Relaxed structures from a DFT study of Mg on C's site in C (Fd-3m)

They can include metastable forms, forms that only their symmetry keeps from distorting, and reference structures, such as a clean host or a free molecule. Many lattices were held, and may come from another functional. Learned potentials proposed many of the starting structures, and made any amorphous part.

A supercell with the defect (215 C and 1 Mg atoms, charge +1, net moment 3 μB), relaxed in HSE06:
216
Lattice="0 0 10.6793 0 -10.6793 0 10.6793 0 0" pbc="T T T"
C 4.197 -6.866 0.253
C 2.037 -4.707 0.257
C 0.442 -10.237 0.444
C 4.007 -10.239 0.442
C 7.572 -10.241 0.443
C 2.227 -8.465 0.447
C 5.819 -8.488 0.438
C 9.342 -8.458 0.444
C 0.435 -6.673 0.447
C 7.57 -6.677 0.442
C 5.796 -4.897 0.447
C 9.34 -4.893 0.443
C 0.412 -3.082 0.438
C 4.003 -3.104 0.447
C 7.567 -3.112 0.444
C 2.223 -1.33 0.443
C 5.788 -1.333 0.444
C 9.338 -1.328 0.443
C 3.115 -9.352 1.335
C 6.69 -9.36 1.335
C 10.22 -9.359 1.335
C 1.305 -7.595 1.345
C 4.926 -7.596 1.324
C 8.455 -7.567 1.335
Mg 3.12 -5.788 1.329
C 6.682 -5.785 1.335
C 10.228 -5.785 1.335
C 1.305 -3.975 1.325
C 4.925 -3.975 1.345
C 8.455 -4.003 1.335
C 3.115 -2.218 1.335
C 6.689 -2.21 1.334
C 10.22 -2.21 1.335
C 1.333 -0.445 1.335
C 4.897 -0.445 1.335
C 8.455 -0.445 1.335
C 2.223 -10.239 2.227
C 5.788 -10.237 2.225
C 9.338 -10.241 2.226
C 0.412 -8.488 2.231
C 4.003 -8.465 2.222
C 7.568 -8.458 2.225
C 5.796 -6.673 2.222
C 9.34 -6.677 2.227
C 0.435 -4.897 2.222
C 7.57 -4.893 2.227
C 2.227 -3.104 2.222
C 5.818 -3.082 2.231
C 9.342 -3.112 2.225
C 0.442 -1.332 2.225
C 4.007 -1.33 2.227
C 7.571 -1.328 2.226
C 2.038 -6.861 2.412
C 4.192 -4.707 2.413
C 1.328 -9.358 3.121
C 4.896 -9.347 3.116
C 8.453 -9.347 3.117
C 3.105 -7.595 3.145
C 6.677 -7.566 3.116
C 10.221 -7.571 3.121
C 1.305 -5.795 3.145
C 4.925 -5.775 3.145
C 8.455 -5.785 3.117
C 3.125 -3.975 3.145
C 6.688 -3.998 3.121
C 10.232 -4.004 3.116
C 1.334 -2.223 3.116
C 4.901 -2.211 3.121
C 8.457 -2.222 3.117
C 3.115 -0.445 3.117
C 6.678 -0.443 3.117
C 10.232 -0.447 3.117
C 0.44 -10.241 4.009
C 4.005 -10.237 4.008
C 7.564 -10.234 4.006
C 2.219 -8.488 4.037
C 5.785 -8.454 4.004
C 9.338 -8.459 4.009
C 0.412 -6.681 4.037
C 4.003 -6.673 4.015
C 7.567 -6.675 4.008
C 2.227 -4.897 4.015
C 5.818 -4.889 4.037
C 9.342 -4.894 4.008
C 0.446 -3.115 4.004
C 4.011 -3.082 4.037
C 7.572 -3.11 4.009
C 2.225 -1.332 4.008
C 5.79 -1.328 4.009
C 9.345 -1.335 4.006
C 3.115 -9.359 4.909
C 6.675 -9.345 4.895
C 10.232 -9.347 4.897
C 1.328 -7.571 4.908
C 4.896 -7.566 4.897
C 8.453 -7.567 4.897
C 3.115 -5.785 4.901
C 6.689 -5.785 4.909
C 10.22 -5.785 4.909
C 1.334 -4.004 4.897
C 4.901 -3.998 4.908
C 8.457 -4.003 4.897
C 3.115 -2.21 4.909
C 6.677 -2.223 4.897
C 10.234 -2.225 4.895
C 1.333 -0.447 4.897
C 4.897 -0.443 4.897
C 8.455 -0.445 4.895
C 2.223 -10.241 5.791
C 5.786 -10.234 5.784
C 9.343 -10.236 5.785
C 0.44 -8.46 5.791
C 4.005 -8.458 5.787
C 7.565 -8.456 5.784
C 2.223 -6.677 5.789
C 5.788 -6.675 5.787
C 9.338 -6.676 5.791
C 0.442 -4.894 5.787
C 4.007 -4.893 5.789
C 7.571 -4.893 5.791
C 2.225 -3.112 5.787
C 5.79 -3.11 5.791
C 9.345 -3.113 5.784
C 0.444 -1.335 5.784
C 4.007 -1.328 5.791
C 7.566 -1.334 5.785
C 1.333 -9.347 6.676
C 4.897 -9.348 6.672
C 8.455 -9.346 6.674
C 3.115 -7.567 6.674
C 6.678 -7.567 6.672
C 10.232 -7.567 6.676
C 1.333 -5.785 6.674
C 4.897 -5.785 6.674
C 8.455 -5.785 6.674
C 3.115 -4.003 6.674
C 6.678 -4.003 6.676
C 10.232 -4.002 6.672
C 1.333 -2.222 6.672
C 4.897 -2.222 6.676
C 8.455 -2.224 6.674
C 3.115 -0.445 6.674
C 6.676 -0.445 6.674
C 10.233 -0.445 6.674
C 0.444 -10.234 7.564
C 4.007 -10.241 7.557
C 7.566 -10.236 7.563
C 2.225 -8.458 7.561
C 5.79 -8.46 7.557
C 9.345 -8.456 7.564
C 0.442 -6.675 7.561
C 4.007 -6.677 7.559
C 7.572 -6.676 7.557
C 2.223 -4.893 7.559
C 5.788 -4.894 7.561
C 9.338 -4.893 7.557
C 0.44 -3.11 7.557
C 4.005 -3.112 7.562
C 7.564 -3.113 7.564
C 2.223 -1.328 7.557
C 5.786 -1.335 7.564
C 9.343 -1.334 7.563
C 3.115 -9.36 8.439
C 4.902 -7.572 8.44
C 3.115 -5.785 8.447
C 6.69 -5.785 8.439
C 10.22 -5.785 8.439
C 1.328 -3.998 8.44
C 3.115 -2.21 8.439
C 6.677 -9.347 8.451
C 10.234 -9.345 8.454
C 1.334 -7.566 8.452
C 8.457 -7.567 8.451
C 4.896 -4.004 8.452
C 8.453 -4.002 8.451
C 6.675 -2.225 8.454
C 10.232 -2.223 8.452
C 1.333 -0.443 8.451
C 4.897 -0.447 8.451
C 8.455 -0.445 8.453
C 2.225 -10.237 9.341
C 5.79 -10.242 9.339
C 9.345 -10.234 9.343
C 0.446 -8.454 9.344
C 4.011 -8.488 9.31
C 7.572 -8.46 9.339
C 2.227 -6.673 9.333
C 5.819 -6.681 9.31
C 9.342 -6.675 9.341
C 0.412 -4.889 9.311
C 4.003 -4.897 9.333
C 7.568 -4.894 9.341
C 2.219 -3.082 9.311
C 5.785 -3.115 9.344
C 9.338 -3.11 9.339
C 0.44 -1.328 9.339
C 4.005 -1.333 9.341
C 7.564 -1.335 9.343
C 4.902 -9.359 10.227
C 1.334 -9.347 10.233
C 8.457 -9.348 10.232
C 3.126 -7.596 10.203
C 6.689 -7.572 10.227
C 10.232 -7.566 10.233
C 1.305 -5.775 10.204
C 4.926 -5.795 10.203
C 8.455 -5.785 10.232
C 3.105 -3.974 10.204
C 6.677 -4.004 10.233
C 10.221 -3.998 10.227
C 1.328 -2.211 10.227
C 4.896 -2.223 10.233
C 8.453 -2.222 10.232
C 3.115 -0.445 10.232
C 6.678 -0.447 10.231
C 10.232 -0.443 10.232

A supercell with the defect (215 C and 1 Mg atoms, charge +1, net moment 1 μB), relaxed in HSE06:
216
Lattice="0 0 10.6793 0 -10.6793 0 10.6793 0 0" pbc="T T T"
C 4.186 -6.843 0.264
C 2.06 -4.717 0.267
C 0.442 -10.237 0.445
C 4.007 -10.239 0.442
C 7.571 -10.24 0.442
C 2.229 -8.464 0.447
C 5.816 -8.484 0.438
C 9.342 -8.458 0.445
C 0.435 -6.671 0.447
C 7.569 -6.676 0.442
C 5.796 -4.895 0.445
C 9.34 -4.892 0.442
C 0.416 -3.084 0.438
C 4.004 -3.104 0.445
C 7.568 -3.111 0.444
C 2.224 -1.33 0.443
C 5.788 -1.332 0.444
C 9.339 -1.329 0.442
C 3.115 -9.352 1.335
C 6.689 -9.358 1.334
C 10.218 -9.361 1.334
C 1.3 -7.599 1.343
C 4.924 -7.589 1.322
C 8.454 -7.567 1.334
C 6.681 -5.784 1.333
C 10.227 -5.785 1.335
C 1.311 -3.976 1.323
C 4.925 -3.975 1.343
C 8.455 -4.003 1.334
C 3.116 -2.219 1.333
C 6.69 -2.21 1.334
C 10.221 -2.212 1.335
C 1.333 -0.446 1.334
C 4.897 -0.445 1.334
C 8.454 -0.446 1.335
Mg 3.064 -5.843 1.386
C 2.222 -10.24 2.227
C 5.788 -10.236 2.224
C 9.336 -10.242 2.227
C 0.406 -8.493 2.235
C 4.003 -8.465 2.221
C 7.567 -8.458 2.225
C 5.796 -6.672 2.222
C 9.339 -6.677 2.227
C 0.435 -4.897 2.221
C 7.569 -4.892 2.226
C 2.228 -3.104 2.222
C 5.817 -3.082 2.228
C 9.343 -3.112 2.225
C 0.442 -1.333 2.225
C 4.007 -1.33 2.226
C 7.571 -1.328 2.226
C 4.182 -4.717 2.39
C 1.995 -6.904 2.455
C 1.327 -9.362 3.123
C 4.896 -9.347 3.115
C 8.451 -9.349 3.117
C 3.106 -7.599 3.15
C 6.677 -7.566 3.115
C 10.216 -7.573 3.123
C 4.924 -5.773 3.139
C 8.454 -5.785 3.117
C 3.127 -3.976 3.139
C 6.687 -3.998 3.119
C 10.232 -4.004 3.115
C 1.334 -2.223 3.115
C 4.901 -2.213 3.119
C 8.456 -2.223 3.116
C 3.115 -0.446 3.116
C 6.677 -0.444 3.116
C 10.231 -0.449 3.117
C 1.299 -5.792 3.15
C 0.439 -10.244 4.011
C 4.005 -10.237 4.008
C 7.563 -10.234 4.006
C 2.215 -8.493 4.044
C 5.784 -8.454 4.004
C 9.335 -8.461 4.011
C 0.405 -6.685 4.044
C 4.003 -6.671 4.015
C 7.566 -6.675 4.008
C 2.229 -4.897 4.015
C 5.815 -4.888 4.034
C 9.341 -4.894 4.008
C 0.446 -3.115 4.004
C 4.012 -3.084 4.034
C 7.571 -3.11 4.009
C 2.225 -1.333 4.008
C 5.789 -1.329 4.009
C 9.344 -1.336 4.006
C 3.116 -9.362 4.911
C 6.675 -9.345 4.895
C 10.231 -9.348 4.898
C 1.326 -7.573 4.913
C 4.896 -7.566 4.896
C 8.451 -7.567 4.898
C 3.115 -5.785 4.902
C 6.688 -5.785 4.907
C 10.217 -5.783 4.912
C 1.334 -4.004 4.896
C 4.901 -3.999 4.905
C 8.456 -4.003 4.897
C 3.115 -2.212 4.907
C 6.677 -2.223 4.896
C 10.234 -2.225 4.895
C 1.333 -0.449 4.898
C 4.897 -0.444 4.897
C 8.454 -0.446 4.895
C 2.223 -10.242 5.792
C 5.786 -10.234 5.784
C 9.342 -10.236 5.787
C 0.438 -8.461 5.794
C 4.005 -8.458 5.788
C 7.563 -8.456 5.785
C 2.223 -6.677 5.791
C 5.788 -6.674 5.787
C 9.336 -6.677 5.793
C 0.442 -4.894 5.788
C 4.007 -4.892 5.789
C 7.571 -4.893 5.79
C 2.225 -3.112 5.786
C 5.789 -3.11 5.79
C 9.345 -3.113 5.784
C 0.443 -1.336 5.785
C 4.007 -1.329 5.79
C 7.566 -1.334 5.786
C 1.333 -9.349 6.678
C 4.897 -9.347 6.673
C 8.454 -9.346 6.675
C 3.115 -7.567 6.675
C 6.677 -7.567 6.672
C 10.231 -7.567 6.678
C 1.333 -5.785 6.675
C 4.897 -5.784 6.674
C 8.454 -5.784 6.674
C 3.115 -4.003 6.674
C 6.678 -4.002 6.675
C 10.232 -4.003 6.673
C 1.333 -2.223 6.672
C 4.897 -2.222 6.675
C 8.455 -2.224 6.674
C 3.115 -0.446 6.674
C 6.676 -0.445 6.674
C 10.233 -0.446 6.675
C 0.443 -10.234 7.566
C 4.007 -10.24 7.558
C 7.566 -10.235 7.563
C 2.225 -8.458 7.562
C 5.789 -8.459 7.558
C 9.344 -8.456 7.566
C 0.442 -6.675 7.563
C 4.007 -6.676 7.56
C 7.571 -6.676 7.558
C 2.224 -4.892 7.56
C 5.789 -4.894 7.561
C 9.339 -4.893 7.558
C 0.441 -3.11 7.558
C 4.006 -3.111 7.561
C 7.565 -3.113 7.564
C 2.224 -1.328 7.558
C 5.786 -1.335 7.564
C 9.343 -1.334 7.563
C 3.115 -9.358 8.44
C 4.902 -7.57 8.441
C 3.116 -5.784 8.447
C 6.69 -5.784 8.439
C 10.221 -5.784 8.44
C 1.33 -3.998 8.441
C 3.116 -2.21 8.439
C 6.677 -9.346 8.452
C 10.234 -9.345 8.454
C 1.334 -7.566 8.452
C 8.456 -7.567 8.451
C 4.897 -4.003 8.451
C 8.453 -4.002 8.451
C 6.675 -2.224 8.453
C 10.233 -2.223 8.452
C 1.333 -0.444 8.452
C 4.897 -0.446 8.451
C 8.455 -0.445 8.453
C 2.225 -10.236 9.341
C 5.79 -10.24 9.339
C 9.345 -10.234 9.343
C 0.446 -8.454 9.345
C 4.012 -8.484 9.313
C 7.571 -8.459 9.34
C 2.228 -6.672 9.333
C 5.818 -6.678 9.311
C 9.342 -6.674 9.341
C 0.416 -4.888 9.313
C 4.004 -4.895 9.333
C 7.568 -4.894 9.34
C 2.222 -3.082 9.312
C 5.785 -3.114 9.344
C 9.339 -3.11 9.34
C 0.441 -1.328 9.34
C 4.006 -1.332 9.341
C 7.565 -1.335 9.343
C 4.901 -9.356 10.228
C 1.334 -9.347 10.233
C 8.456 -9.347 10.231
C 3.127 -7.589 10.204
C 6.688 -7.57 10.227
C 10.232 -7.566 10.233
C 1.31 -5.773 10.205
C 4.926 -5.793 10.202
C 8.455 -5.784 10.231
C 3.106 -3.975 10.203
C 6.678 -4.003 10.232
C 10.223 -3.999 10.228
C 1.33 -2.212 10.227
C 4.897 -2.222 10.232
C 8.454 -2.222 10.231
C 3.115 -0.445 10.231
C 6.678 -0.446 10.231
C 10.232 -0.444 10.232
